Relaxed structures from a DFT study of CO on Se's site in free-standing monolayer InSe

They can include metastable forms and reference structures, such as a clean host or a free molecule. Learned potentials proposed many of the starting structures, and made any amorphous part.

A slab (CIn72OSe71), relaxed in HSE06:
145
Lattice="24.2335 0 0 -12.1167 20.9868 0 0 0 21" pbc="T T F"
Se 4.056 2.317 7.813
Se 8.089 2.325 7.824
Se 12.118 2.327 7.823
Se 16.148 2.331 7.829
Se 20.18 2.335 7.849
Se -2.029 5.841 7.849
Se 2.015 5.816 7.838
Se 6.048 5.825 7.849
Se 10.087 5.832 7.83
Se 14.123 5.834 7.825
Se 18.163 5.837 7.838
Se -4.042 9.334 7.829
Se 8.072 9.328 7.843
Se 12.106 9.334 7.832
Se 16.145 9.336 7.825
Se -6.053 12.827 7.823
Se -2.008 12.816 7.837
Se 2.029 12.816 7.845
Se 10.094 12.831 7.843
Se 14.13 12.833 7.83
Se -8.066 16.317 7.824
Se -4.022 16.313 7.828
Se 0.016 16.314 7.836
Se 4.052 16.32 7.845
Se 12.116 16.335 7.849
Se -10.076 19.814 7.814
Se -6.041 19.811 7.833
Se -2.003 19.811 7.828
Se 2.033 19.816 7.837
Se 10.107 19.832 7.838
Se 0.004 9.313 7.858
Se 4.04 9.317 7.854
Se 6.063 12.823 7.851
Se 8.087 16.328 7.855
Se 6.073 19.825 7.858
Se 0.027 2.316 7.957
In 16.161 0.003 9.094
In 20.215 0 9.105
In 6.063 3.479 9.08
In 10.1 3.497 9.078
In 14.127 3.502 9.077
In 18.153 3.505 9.089
In 22.209 3.501 9.065
In 0.011 6.978 9.104
In 4.023 6.981 9.107
In 8.069 6.993 9.093
In 12.104 7.001 9.082
In 16.135 7.007 9.08
In 20.177 7.011 9.089
In -2.019 10.488 9.094
In 2.025 10.487 9.105
In 6.056 10.49 9.105
In 10.09 10.498 9.094
In 14.125 10.502 9.082
In 18.167 10.5 9.077
In -8.075 13.989 9.078
In -4.032 13.984 9.083
In 0.01 13.984 9.093
In 4.044 13.988 9.102
In 8.08 13.995 9.105
In 12.115 14 9.093
In -10.079 17.495 9.08
In -6.045 17.478 9.08
In -2.006 17.481 9.084
In 2.03 17.484 9.093
In 6.066 17.488 9.105
In 10.102 17.51 9.107
In -8.067 20.981 9.079
In -4.022 20.981 9.08
In 0.01 20.984 9.083
In 2.099 3.512 9.164
In 12.145 20.911 9.164
In 21.846 3.711 11.842
In 16.158 0.001 11.893
In 20.216 0.017 11.906
In 6.09 3.479 11.88
In 10.105 3.497 11.876
In 14.106 3.506 11.875
In 18.08 3.516 11.89
In -0.004 6.969 11.906
In 4.009 6.959 11.909
In 8.066 6.993 11.892
In 12.097 7.004 11.881
In 16.118 7.017 11.878
In 20.131 7.069 11.89
In -2.019 10.491 11.893
In 2.023 10.482 11.904
In 6.052 10.486 11.904
In 10.087 10.499 11.893
In 14.119 10.506 11.881
In 18.153 10.515 11.875
In -8.074 13.985 11.876
In -4.029 13.982 11.882
In 0.011 13.984 11.892
In 4.044 13.988 11.901
In 8.081 14.001 11.904
In 12.113 14.003 11.892
In -10.065 17.471 11.88
In -6.035 17.465 11.879
In -2.002 17.479 11.883
In 2.032 17.483 11.892
In 6.07 17.491 11.904
In 10.114 17.533 11.909
In -8.026 20.957 11.885
In -4.007 20.979 11.879
In 0.013 20.983 11.883
In 2.101 3.414 11.974
In -12.004 20.959 11.975
C 0.305 2.157 12.573
O -0.704 2.74 12.946
Se 8.111 2.32 13.139
Se 12.113 2.328 13.139
Se 6.054 5.81 13.14
Se 10.09 5.826 13.138
Se 14.114 5.836 13.135
Se 18.134 5.854 13.136
Se -0.005 9.312 13.145
Se 12.109 9.332 13.14
Se 16.14 9.344 13.134
Se -6.057 12.831 13.139
Se -2.011 12.82 13.144
Se 14.136 12.833 13.137
Se -8.051 16.301 13.139
Se -4.016 16.308 13.138
Se 0.014 16.315 13.144
Se 12.132 16.337 13.14
Se -6.009 19.792 13.134
Se -1.995 19.809 13.138
Se 2.028 19.816 13.144
Se 6.069 19.833 13.146
Se 4.143 2.276 13.186
Se 16.103 2.334 13.154
Se 20.079 2.352 13.187
Se 1.995 5.791 13.178
Se -2.094 5.92 13.186
Se 4.035 9.306 13.153
Se 8.076 9.323 13.151
Se -4.067 9.372 13.154
Se 2.025 12.817 13.153
Se 6.063 12.823 13.154
Se 10.1 12.829 13.151
Se 4.048 16.322 13.153
Se 8.094 16.337 13.153
Se -9.997 19.759 13.186
Se 10.119 19.862 13.178

A slab (CIn72OSe71), relaxed in HSE06:
145
Lattice="24.2335 0 0 -12.1167 20.9868 0 0 0 21" pbc="T T F"
Se 0.009 2.351 5.847
Se 4.054 2.344 6.084
Se 20.197 2.344 6.085
Se -2.008 5.858 6.084
Se 2.025 5.859 6.083
Se 6.072 5.852 6.138
Se 18.179 5.851 6.139
Se 0.008 9.367 6.111
Se 12.125 16.337 6.137
Se -10.08 19.839 6.086
Se -6.032 19.83 6.111
Se 6.05 19.83 6.112
Se 10.097 19.839 6.087
Se 8.085 2.354 6.156
Se 12.125 2.356 6.172
Se 16.166 2.354 6.156
Se 14.144 5.85 6.176
Se 10.107 5.85 6.175
Se -4.032 9.344 6.155
Se 4.049 9.344 6.155
Se 8.088 9.347 6.175
Se 12.125 9.346 6.183
Se 16.163 9.347 6.175
Se -6.054 12.842 6.171
Se -2.013 12.849 6.152
Se 2.03 12.849 6.152
Se 6.071 12.842 6.171
Se 10.106 12.843 6.175
Se 14.144 12.843 6.175
Se -8.073 16.342 6.155
Se -4.028 16.339 6.152
Se 0.008 16.343 6.157
Se 4.045 16.339 6.153
Se 8.089 16.342 6.155
Se -2.006 19.84 6.153
Se 2.023 19.84 6.153
In 0.009 0.104 7.25
In -1.939 3.476 7.248
In 1.956 3.476 7.247
In 4.056 0.015 7.342
In 20.195 0.015 7.343
In 0.009 7.025 7.342
In 8.082 0.014 7.394
In 12.125 0.018 7.413
In 16.169 0.014 7.395
In 6.042 3.514 7.379
In 10.099 3.515 7.423
In 14.152 3.515 7.423
In 18.209 3.514 7.38
In -4.015 6.995 7.379
In 4.033 6.996 7.378
In 8.078 7.01 7.419
In 12.125 7.013 7.433
In 16.172 7.01 7.419
In -6.044 10.508 7.422
In -2.004 10.512 7.394
In 2.021 10.512 7.394
In 6.061 10.508 7.422
In 10.104 10.513 7.433
In 14.147 10.513 7.433
In -8.071 14.017 7.422
In -4.029 14.011 7.413
In 0.008 14.01 7.408
In 4.046 14.011 7.412
In 8.088 14.017 7.422
In 12.125 14.019 7.418
In -10.099 17.53 7.379
In -6.048 17.515 7.394
In -2.012 17.509 7.408
In 2.029 17.509 7.408
In 6.065 17.515 7.394
In 10.116 17.53 7.379
In 4.029 0.03 10.138
In 20.221 0.03 10.138
In 0.007 0.39 10.075
In -1.684 3.332 10.07
In 1.703 3.334 10.069
In 0.009 6.995 10.137
In 8.065 0.02 10.194
In 12.125 0.02 10.212
In 16.185 0.02 10.194
In 5.972 3.512 10.178
In 10.08 3.512 10.223
In 14.171 3.512 10.223
In 18.279 3.512 10.179
In -3.979 6.937 10.178
In 3.996 6.938 10.177
In 8.065 7.002 10.219
In 12.125 7.009 10.233
In 16.186 7.002 10.219
In -6.032 10.493 10.222
In -2.001 10.495 10.193
In 2.018 10.495 10.193
In 6.049 10.493 10.222
In 10.101 10.515 10.232
In 14.15 10.515 10.232
In -8.077 14.035 10.222
In -4.031 14.011 10.211
In 0.008 14.005 10.207
In 4.048 14.011 10.211
In 8.094 14.035 10.222
In 12.125 14.035 10.219
In -6.061 17.527 10.194
In -2.017 17.512 10.208
In 2.033 17.512 10.208
In 6.078 17.526 10.194
In -10.131 17.59 10.177
In 10.147 17.59 10.177
Se 3.862 2.367 11.345
Se 20.389 2.367 11.345
Se -1.932 5.684 11.345
Se 1.95 5.685 11.345
Se -10.193 19.989 11.346
Se 10.209 19.988 11.346
Se 8.016 2.356 11.436
Se 16.235 2.355 11.437
Se -3.999 9.285 11.436
Se 0.009 9.303 11.439
Se 4.016 9.285 11.436
Se -8.108 16.4 11.436
Se 8.124 16.4 11.436
Se -6.089 19.863 11.44
Se 6.106 19.862 11.44
Se 12.125 2.354 11.462
Se 6.028 5.827 11.452
Se 10.091 5.844 11.475
Se 14.159 5.844 11.475
Se 18.223 5.827 11.453
Se 8.075 9.337 11.474
Se 12.125 9.347 11.481
Se 16.176 9.337 11.474
Se -6.052 12.843 11.461
Se -2.011 12.828 11.454
Se 2.028 12.828 11.454
Se 6.069 12.843 11.461
Se 10.109 12.859 11.474
Se 14.142 12.859 11.474
Se 0.008 16.343 11.456
Se -4.046 16.351 11.454
Se 4.062 16.351 11.455
Se 12.125 16.386 11.453
Se -2.026 19.849 11.455
Se 2.042 19.849 11.455
C 0.016 1.416 14.045
O 0.036 1.241 15.153

A slab (CIn72OSe71, charge -1, net moment 1 μB), relaxed in HSE06:
145
Lattice="24.2335 0 0 -12.1167 20.9868 0 0 0 21" pbc="T T F"
Se 0.061 2.298 5.859
Se 4.084 2.32 5.955
Se 6.088 5.827 6.036
Se 2.039 5.859 5.977
Se 0.017 9.328 6.048
Se 4.061 9.335 6.042
Se 6.074 12.818 6.048
Se 8.084 16.303 6.043
Se 12.135 16.301 6.037
Se -10.063 19.791 5.955
Se -6.033 19.808 6.025
Se 6.067 19.808 6.048
Se 10.083 19.791 5.976
Se 8.104 2.333 6.061
Se 12.152 2.329 6.086
Se 16.206 2.326 6.091
Se 20.258 2.313 6.06
Se -1.97 5.786 6.06
Se 10.135 5.819 6.072
Se 14.182 5.812 6.093
Se 18.226 5.802 6.088
Se -4.007 9.29 6.091
Se 8.108 9.318 6.057
Se 12.155 9.307 6.079
Se 16.195 9.299 6.093
Se -6.037 12.799 6.086
Se -2.008 12.819 6.066
Se 2.031 12.825 6.058
Se 10.122 12.807 6.057
Se 14.166 12.8 6.072
Se -8.064 16.302 6.061
Se -4.027 16.313 6.061
Se 0.008 16.32 6.065
Se 4.046 16.316 6.058
Se -2.003 19.818 6.061
Se 2.032 19.817 6.066
In 0.019 0.007 7.217
In 4.033 0.005 7.233
In 2.024 3.48 7.218
In -1.875 3.416 7.324
In 6.042 3.482 7.278
In 10.117 3.486 7.328
In 14.184 3.477 7.344
In 18.263 3.463 7.34
In -3.963 6.939 7.34
In 0.037 6.977 7.3
In 4.041 6.979 7.27
In 8.097 6.98 7.306
In 12.155 6.975 7.334
In 16.216 6.962 7.345
In -6.015 10.464 7.344
In -1.99 10.48 7.32
In 2.033 10.483 7.302
In 6.078 10.485 7.3
In 10.126 10.479 7.316
In 14.175 10.473 7.334
In -8.056 13.983 7.328
In -4.022 13.986 7.324
In 0.011 13.985 7.315
In 4.055 13.984 7.307
In 8.096 13.981 7.301
In 12.141 13.985 7.306
In -10.091 17.514 7.278
In -6.051 17.493 7.301
In -2.013 17.487 7.315
In 2.032 17.485 7.316
In 6.076 17.485 7.302
In 10.114 17.499 7.27
In -4.037 20.982 7.301
In 0.015 20.977 7.324
In 4.066 20.971 7.32
In 8.114 20.967 7.3
In 3.949 0.054 10.033
In 8.038 0.009 10.099
In 24.035 0.282 10.053
In -1.389 3.137 10.11
In 18.35 3.449 10.14
In 1.678 3.532 10.055
In 5.949 3.495 10.079
In 10.086 3.484 10.127
In 14.197 3.473 10.143
In -3.907 6.871 10.14
In 0.029 6.975 10.105
In 4.045 6.99 10.068
In 8.093 6.977 10.104
In 12.156 6.971 10.133
In 16.232 6.953 10.144
In -6.005 10.455 10.143
In -1.995 10.481 10.118
In 2.032 10.482 10.102
In 6.078 10.488 10.098
In 10.126 10.479 10.114
In 14.178 10.474 10.133
In -8.07 14.01 10.127
In -4.033 13.999 10.122
In 0.005 13.989 10.115
In 4.053 13.985 10.106
In 8.094 13.98 10.098
In 12.142 13.991 10.104
In -6.084 17.522 10.099
In -2.03 17.497 10.114
In 2.026 17.488 10.115
In 6.075 17.487 10.102
In 10.107 17.49 10.069
In -10.147 17.588 10.079
In -0.002 20.981 10.123
In 4.063 20.974 10.118
In 8.112 20.975 10.105
Se 8.015 2.345 11.335
Se 20.438 2.316 11.297
Se 3.844 2.387 11.253
Se -1.883 5.63 11.297
Se 6.059 5.824 11.336
Se 4.063 9.326 11.341
Se 8.093 16.306 11.341
Se 12.124 16.328 11.336
Se -8.119 16.373 11.334
Se -6.137 19.868 11.319
Se -10.241 19.965 11.252
Se 12.131 2.328 11.37
Se 16.247 2.318 11.364
Se 10.115 5.821 11.372
Se 14.182 5.812 11.387
Se 18.254 5.786 11.391
Se 2.06 5.857 11.35
Se -3.98 9.258 11.364
Se 0.021 9.322 11.363
Se 8.097 9.315 11.354
Se 12.145 9.313 11.375
Se 16.196 9.299 11.387
Se -6.046 12.818 11.37
Se -2.014 12.825 11.37
Se 2.031 12.822 11.356
Se 6.075 12.817 11.356
Se 10.119 12.818 11.354
Se 14.154 12.817 11.372
Se -4.062 16.344 11.36
Se -0.004 16.327 11.362
Se 4.049 16.317 11.356
Se -2.047 19.833 11.36
Se 2.024 19.819 11.37
Se 6.076 19.808 11.363
Se 10.096 19.776 11.351
C -0.901 2.752 14.029
O -1.052 2.768 15.141

A slab (CIn72OSe71, charge -1, net moment 1 μB), relaxed in HSE06:
145
Lattice="24.2335 0 0 -12.1167 20.9868 0 0 0 21" pbc="T T F"
Se 4.054 2.317 7.809
Se 8.088 2.325 7.819
Se 12.117 2.327 7.816
Se 16.15 2.332 7.823
Se 2.013 5.814 7.834
Se 6.046 5.824 7.843
Se 10.086 5.831 7.822
Se 14.124 5.834 7.817
Se 18.165 5.836 7.834
Se -4.041 9.332 7.824
Se 4.038 9.316 7.847
Se 8.07 9.327 7.832
Se 12.105 9.333 7.82
Se 16.146 9.335 7.816
Se -6.053 12.827 7.814
Se -2.009 12.815 7.832
Se 2.028 12.816 7.837
Se 6.062 12.823 7.841
Se 10.094 12.831 7.831
Se 14.13 12.833 7.819
Se -8.065 16.317 7.816
Se -4.023 16.314 7.823
Se 0.015 16.315 7.83
Se 4.051 16.321 7.837
Se 8.088 16.33 7.845
Se 12.116 16.336 7.84
Se -10.076 19.814 7.808
Se -6.042 19.812 7.829
Se -2.004 19.812 7.823
Se 2.033 19.817 7.831
Se 10.11 19.835 7.835
Se 20.184 2.336 7.852
Se -2.028 5.838 7.852
Se 0.003 9.311 7.854
Se 6.075 19.828 7.853
Se 0.031 2.313 7.951
In 12.126 -0.002 9.077
In 16.161 0.004 9.089
In 20.217 0 9.104
In -2.018 3.497 9.07
In 6.061 3.479 9.075
In 10.099 3.497 9.071
In 14.127 3.502 9.069
In 18.153 3.506 9.085
In 0.011 6.978 9.105
In 4.022 6.981 9.101
In 8.068 6.993 9.084
In 12.103 7.001 9.072
In 16.136 7.007 9.072
In 20.178 7.01 9.086
In -2.02 10.487 9.089
In 2.024 10.488 9.098
In 6.056 10.49 9.095
In 10.089 10.498 9.081
In 14.125 10.502 9.071
In 18.167 10.499 9.068
In -8.076 13.988 9.069
In -4.032 13.984 9.077
In 0.009 13.985 9.087
In 4.044 13.989 9.092
In 8.08 13.996 9.093
In 12.114 14 9.082
In -10.079 17.494 9.072
In -6.046 17.478 9.075
In -2.007 17.482 9.079
In 2.03 17.485 9.086
In 6.066 17.489 9.097
In 10.102 17.51 9.099
In -8.068 20.98 9.076
In -4.023 20.982 9.076
In 2.098 3.511 9.159
In 12.147 20.912 9.161
In 16.158 0.001 11.89
In 20.217 0.016 11.909
In 6.083 3.479 11.877
In 10.101 3.498 11.872
In 14.106 3.507 11.87
In 18.081 3.518 11.889
In 21.854 3.709 11.853
In -0.002 6.973 11.91
In 4.007 6.958 11.906
In 8.064 6.993 11.886
In 12.096 7.004 11.874
In 16.118 7.017 11.874
In 20.132 7.066 11.89
In -2.019 10.492 11.891
In 2.023 10.485 11.9
In 6.051 10.486 11.896
In 10.086 10.499 11.884
In 14.119 10.506 11.873
In 18.152 10.514 11.87
In -8.075 13.985 11.869
In -4.03 13.983 11.879
In 0.01 13.985 11.888
In 4.044 13.989 11.895
In 8.081 14.001 11.895
In 12.113 14.002 11.883
In -10.066 17.471 11.874
In -6.036 17.467 11.876
In -2.004 17.48 11.881
In 2.031 17.484 11.888
In 6.069 17.492 11.898
In 10.115 17.535 11.904
In -8.026 20.957 11.884
In -4.009 20.979 11.877
In 0.012 20.984 11.879
In 2.085 3.416 11.97
In -12.002 20.958 11.974
C 0.295 2.153 12.583
O -0.709 2.719 12.992
Se 8.106 2.321 13.135
Se 12.11 2.33 13.134
Se 6.053 5.811 13.137
Se 10.089 5.827 13.132
Se 14.113 5.836 13.129
Se 18.133 5.854 13.136
Se -0.005 9.317 13.145
Se 4.036 9.307 13.148
Se 8.076 9.323 13.143
Se 12.108 9.332 13.132
Se 16.138 9.344 13.129
Se -6.059 12.831 13.133
Se -2.013 12.823 13.141
Se 2.025 12.82 13.149
Se 6.063 12.823 13.146
Se 10.1 12.829 13.142
Se 14.135 12.833 13.13
Se -8.053 16.3 13.133
Se -4.018 16.309 13.135
Se 0.012 16.317 13.141
Se 4.048 16.323 13.148
Se 8.095 16.337 13.146
Se 12.132 16.335 13.134
Se -6.01 19.793 13.133
Se -1.997 19.81 13.136
Se 2.026 19.817 13.14
Se 6.067 19.832 13.144
Se 4.132 2.278 13.182
Se 16.102 2.335 13.15
Se 20.078 2.35 13.189
Se 1.995 5.791 13.18
Se -2.09 5.924 13.192
Se -4.068 9.372 13.15
Se -9.996 19.756 13.185
Se 10.121 19.861 13.178

A slab (CIn72OSe71, charge -2), relaxed in HSE06:
145
Lattice="24.2335 0 0 -12.1167 20.9868 0 0 0 21" pbc="T T F"
Se -10.051 19.821 6.947
Se 10.056 19.821 6.947
Se 8.071 2.326 7.046
Se 12.12 2.322 7.028
Se 16.169 2.326 7.047
Se 6.054 5.812 7.045
Se 10.099 5.823 7.029
Se 14.141 5.823 7.031
Se 18.185 5.811 7.047
Se -4.032 9.305 7.043
Se 4.036 9.306 7.041
Se 8.078 9.318 7.033
Se 12.12 9.324 7.026
Se 16.161 9.318 7.036
Se -6.055 12.812 7.03
Se -2.015 12.798 7.04
Se 2.019 12.798 7.039
Se 6.06 12.813 7.028
Se 10.101 12.825 7.022
Se 14.138 12.825 7.023
Se -8.074 16.316 7.026
Se -4.03 16.306 7.025
Se 0.002 16.305 7.032
Se 4.035 16.306 7.024
Se 8.079 16.316 7.025
Se 12.119 16.341 7.019
Se -6.051 19.817 7.038
Se -2.016 19.81 7.034
Se 2.021 19.811 7.034
Se 6.056 19.817 7.039
Se 0.004 2.331 7.104
Se 4.004 2.334 7.084
Se 20.236 2.334 7.088
Se -2.009 5.774 7.121
Se 2.014 5.775 7.117
Se 0.002 9.29 7.058
In 6.021 3.474 8.308
In 10.094 3.487 8.281
In 14.145 3.486 8.283
In 18.218 3.474 8.311
In -4.015 6.963 8.319
In 4.02 6.964 8.316
In 8.065 6.978 8.286
In 12.12 6.989 8.278
In 16.174 6.978 8.288
In -6.043 10.478 8.288
In -2.009 10.458 8.304
In 2.014 10.458 8.302
In 6.048 10.479 8.284
In 10.097 10.496 8.275
In 14.142 10.496 8.277
In -8.074 13.996 8.279
In -4.034 13.975 8.282
In 0.002 13.969 8.287
In 4.038 13.975 8.28
In 8.079 13.996 8.277
In 12.119 14.02 8.267
In -6.058 17.485 8.276
In -2.019 17.476 8.282
In 2.024 17.476 8.281
In 6.062 17.485 8.275
In -10.094 17.553 8.26
In 10.099 17.553 8.26
In -8.106 20.978 8.3
In -4.045 20.977 8.293
In 0.002 20.977 8.284
In 4.05 20.977 8.293
In 8.111 20.978 8.302
In 0.003 6.952 8.361
In 12.12 20.915 8.366
In -1.964 3.441 8.511
In 1.972 3.442 8.51
In 6.045 3.479 11.105
In 10.103 3.487 11.078
In 14.135 3.486 11.079
In 18.193 3.479 11.109
In -4.01 6.959 11.112
In 4.014 6.96 11.109
In 8.07 6.984 11.083
In 12.119 6.994 11.075
In 16.169 6.984 11.086
In -6.048 10.489 11.086
In -2.01 10.455 11.105
In 2.014 10.455 11.103
In 6.053 10.489 11.082
In 10.099 10.504 11.073
In 14.139 10.504 11.075
In -8.083 14.016 11.076
In -4.035 13.975 11.081
In 0.002 13.97 11.085
In 4.039 13.975 11.079
In 8.087 14.015 11.074
In 12.119 14.032 11.064
In -6.059 17.478 11.074
In -2.02 17.475 11.081
In 2.024 17.474 11.08
In 6.063 17.478 11.073
In -10.12 17.605 11.063
In 10.124 17.604 11.062
In -8.097 20.976 11.113
In -4.044 20.978 11.091
In 0.002 20.975 11.083
In 4.048 20.977 11.092
In 8.101 20.975 11.115
In 0.001 0.54 11.172
In 0.003 6.915 11.162
In 1.841 3.167 11.382
In 22.396 3.163 11.382
Se 8.11 2.322 12.339
Se 12.119 2.32 12.336
Se 16.127 2.322 12.341
Se 10.106 5.826 12.328
Se 14.131 5.826 12.329
Se 4.057 9.329 12.348
Se 8.088 9.329 12.325
Se 12.119 9.331 12.324
Se 16.15 9.329 12.328
Se -6.067 12.83 12.329
Se -2.018 12.811 12.336
Se 2.023 12.811 12.335
Se 6.072 12.83 12.327
Se 10.108 12.837 12.319
Se 14.129 12.837 12.321
Se -8.098 16.343 12.308
Se -4.034 16.304 12.331
Se 0.002 16.307 12.331
Se 4.038 16.303 12.33
Se 8.102 16.342 12.307
Se 12.119 16.357 12.3
Se -6.04 19.788 12.336
Se -2.011 19.803 12.334
Se 2.015 19.803 12.335
Se 6.043 19.786 12.337
Se -10.149 19.889 12.324
Se 10.153 19.887 12.325
Se 4.163 2.263 12.439
Se 20.075 2.262 12.441
Se -2.053 5.8 12.361
Se 2.059 5.803 12.362
Se 6.077 5.825 12.35
Se 18.162 5.825 12.354
Se -4.051 9.328 12.35
Se 0.003 9.313 12.366
C 0.002 3.19 12.901
O 0.003 3.021 14.053

A slab (CIn72OSe71, charge -2), relaxed in HSE06:
145
Lattice="24.2335 0 0 -12.1167 20.9868 0 0 0 21" pbc="T T F"
Se 20.178 2.297 6.949
Se -1.995 5.867 6.947
Se 8.062 2.341 7.034
Se 12.11 2.339 7.024
Se 16.153 2.335 7.021
Se 6.043 5.835 7.039
Se 10.092 5.835 7.027
Se 14.141 5.832 7.017
Se 18.193 5.823 7.015
Se -4.04 9.335 7.021
Se 0.002 9.336 7.034
Se 4.032 9.326 7.041
Se 8.075 9.332 7.024
Se 12.117 9.332 7.02
Se 16.159 9.329 7.018
Se -6.066 12.835 7.025
Se -2.028 12.842 7.021
Se 2.014 12.834 7.03
Se 6.053 12.834 7.024
Se 10.096 12.833 7.026
Se 14.132 12.835 7.029
Se -8.092 16.341 7.037
Se -4.058 16.341 7.034
Se -0.012 16.334 7.029
Se 4.033 16.33 7.032
Se 8.081 16.338 7.044
Se 12.108 16.342 7.043
Se -2.04 19.834 7.034
Se 2.005 19.826 7.021
Se 6.056 19.821 7.036
Se 0.008 2.334 7.098
Se 3.994 2.353 7.106
Se 2.005 5.802 7.075
Se -6.089 19.842 7.053
Se -10.14 19.859 7.114
Se 10.123 19.857 7.089
In 8.047 0.014 8.296
In 12.105 0.007 8.277
In 16.157 0.005 8.273
In 20.205 0.033 8.302
In 6.024 3.497 8.308
In 10.082 3.497 8.279
In 14.144 3.496 8.273
In 18.233 3.467 8.257
In -3.981 6.967 8.256
In -0.019 6.976 8.296
In 4.001 6.976 8.302
In 8.059 6.993 8.28
In 12.121 6.994 8.27
In 16.184 6.983 8.263
In -6.05 10.494 8.273
In -2.02 10.496 8.272
In 2.01 10.493 8.289
In 6.049 10.497 8.277
In 10.095 10.499 8.272
In 14.143 10.497 8.271
In -8.082 14.012 8.281
In -4.048 14.004 8.277
In -0.009 13.998 8.278
In 4.033 13.999 8.281
In 8.074 14.006 8.278
In 12.113 14.017 8.282
In -10.111 17.528 8.312
In -6.082 17.515 8.297
In -2.035 17.502 8.282
In 2.012 17.5 8.279
In 6.058 17.504 8.291
In 10.1 17.538 8.308
In 4.003 0.025 8.353
In 22.161 3.533 8.366
In -0.017 0.081 8.513
In 1.954 3.488 8.498
In 8.043 0.016 11.097
In 12.103 0.009 11.075
In 16.15 0.009 11.072
In 20.195 0.025 11.115
In 6.017 3.496 11.101
In 10.092 3.496 11.077
In 14.164 3.494 11.07
In 18.29 3.463 11.06
In -3.948 6.919 11.059
In -0.017 6.984 11.109
In 4.018 6.992 11.1
In 8.066 6.995 11.077
In 12.129 6.992 11.068
In 16.195 6.977 11.06
In -6.037 10.477 11.07
In -2.027 10.498 11.07
In 2.011 10.494 11.087
In 6.054 10.503 11.074
In 10.099 10.496 11.07
In 14.149 10.491 11.068
In -8.075 14.003 11.079
In -4.049 14.003 11.076
In -0.011 13.998 11.077
In 4.031 13.999 11.08
In 8.069 13.995 11.075
In 12.115 14.008 11.08
In -10.114 17.533 11.105
In -6.086 17.517 11.098
In -2.036 17.502 11.081
In 2.01 17.5 11.078
In 6.056 17.501 11.09
In 10.09 17.511 11.105
In 3.968 0.045 11.154
In -1.548 3.229 11.174
In 24.031 0.33 11.388
In 1.645 3.51 11.37
Se 8.088 2.347 12.342
Se 12.128 2.342 12.323
Se 16.186 2.343 12.305
Se 20.278 2.345 12.326
Se -1.984 5.755 12.323
Se 6.066 5.848 12.344
Se 10.106 5.838 12.32
Se 14.153 5.834 12.314
Se 18.208 5.815 12.296
Se -4.03 9.3 12.304
Se 8.082 9.337 12.323
Se 12.123 9.328 12.318
Se 16.165 9.317 12.315
Se -0.016 9.361 12.332
Se 4.049 9.359 12.334
Se -6.058 12.816 12.323
Se -2.032 12.84 12.327
Se 2.01 12.841 12.331
Se 6.051 12.832 12.331
Se 10.094 12.823 12.324
Se 14.137 12.82 12.322
Se -8.082 16.313 12.344
Se -4.05 16.332 12.332
Se -0.012 16.333 12.327
Se 4.022 16.328 12.332
Se 8.056 16.301 12.338
Se 12.108 16.313 12.349
Se -2.031 19.832 12.331
Se 2.002 19.83 12.327
Se 6.02 19.823 12.337
Se 4.035 2.383 12.351
Se 2.025 5.969 12.433
Se 9.976 19.749 12.439
Se -10.142 19.808 12.353
Se -6.072 19.833 12.357
C 0.754 1.909 12.9
O 0.619 2 14.053
